Relaxed surfaces of Th2PI2 (P-3m1)

Miller indices refer to the conventional cell with roughly a = 4.2 Å, c = 11.5 Å. A slab's termination, or an adsorbate's site, needn't be the most stable one. Unless it was free, the lattice is the bulk crystal's, which may come from another functional.

A (0001) slab (2 I, 1 P and 2 Th atoms), relaxed in RPBE:
5
Lattice="4.2163 0 0 -2.1081 3.6514 0 0 0 22.9493" pbc="T T F"
I 0 2.434 7.742
Th 2.108 1.217 9.971
P 0 0 11.475
Th 0 2.434 12.978
I 2.108 1.217 15.208

A (0001) slab with H added as an adsorbate (1 H, 6 I, 3 P and 6 Th atoms), relaxed in RPBE with the first 9 atoms held:
16
Lattice="0 7.3028 0 -6.3244 3.6514 0 0 0 22.9493" pbc="T T F"
I -4.216 2.434 6.492
I 0 2.434 6.492
I -2.108 6.086 6.492
Th -2.108 1.217 8.721
Th -4.216 4.869 8.721
Th 0 4.869 8.721
P 0 0 10.225
P -2.108 3.651 10.225
P -4.216 7.303 10.225
Th -4.216 2.434 11.729
Th -2.108 6.086 11.729
Th 0 2.434 11.893
H 0 2.434 13.935
I -4.043 4.768 13.943
I 0 5.069 13.943
I -2.282 8.42 13.943

A (0001) slab with H added as an adsorbate (1 H, 6 I, 3 P and 6 Th atoms), relaxed in RPBE with the first 9 atoms held:
16
Lattice="0 7.3028 0 -6.3244 3.6514 0 0 0 22.9493" pbc="T T F"
I -4.216 2.434 6.492
I 0 2.434 6.492
I -2.108 6.086 6.492
Th -2.108 1.217 8.721
Th -4.216 4.869 8.721
Th 0 4.869 8.721
P 0 0 10.225
P -2.108 3.651 10.225
P -4.216 7.303 10.225
Th 0 2.358 11.807
Th -4.282 2.472 11.807
Th -2.042 6.124 11.807
H 0 0.001 12.447
I -2.2 1.27 14.051
I 0 4.763 14.05
I -4.125 4.922 14.051

A (0001) slab (2 I, 1 P and 2 Th atoms), relaxed in r2SCAN+D4:
5
Lattice="4.2163 0 0 -2.1081 3.6514 0 0 0 22.9492" pbc="T T F"
I 0 2.434 7.797
Th 2.108 1.217 9.997
P 0 0 11.475
Th 0 2.434 12.953
I 2.108 1.217 15.152
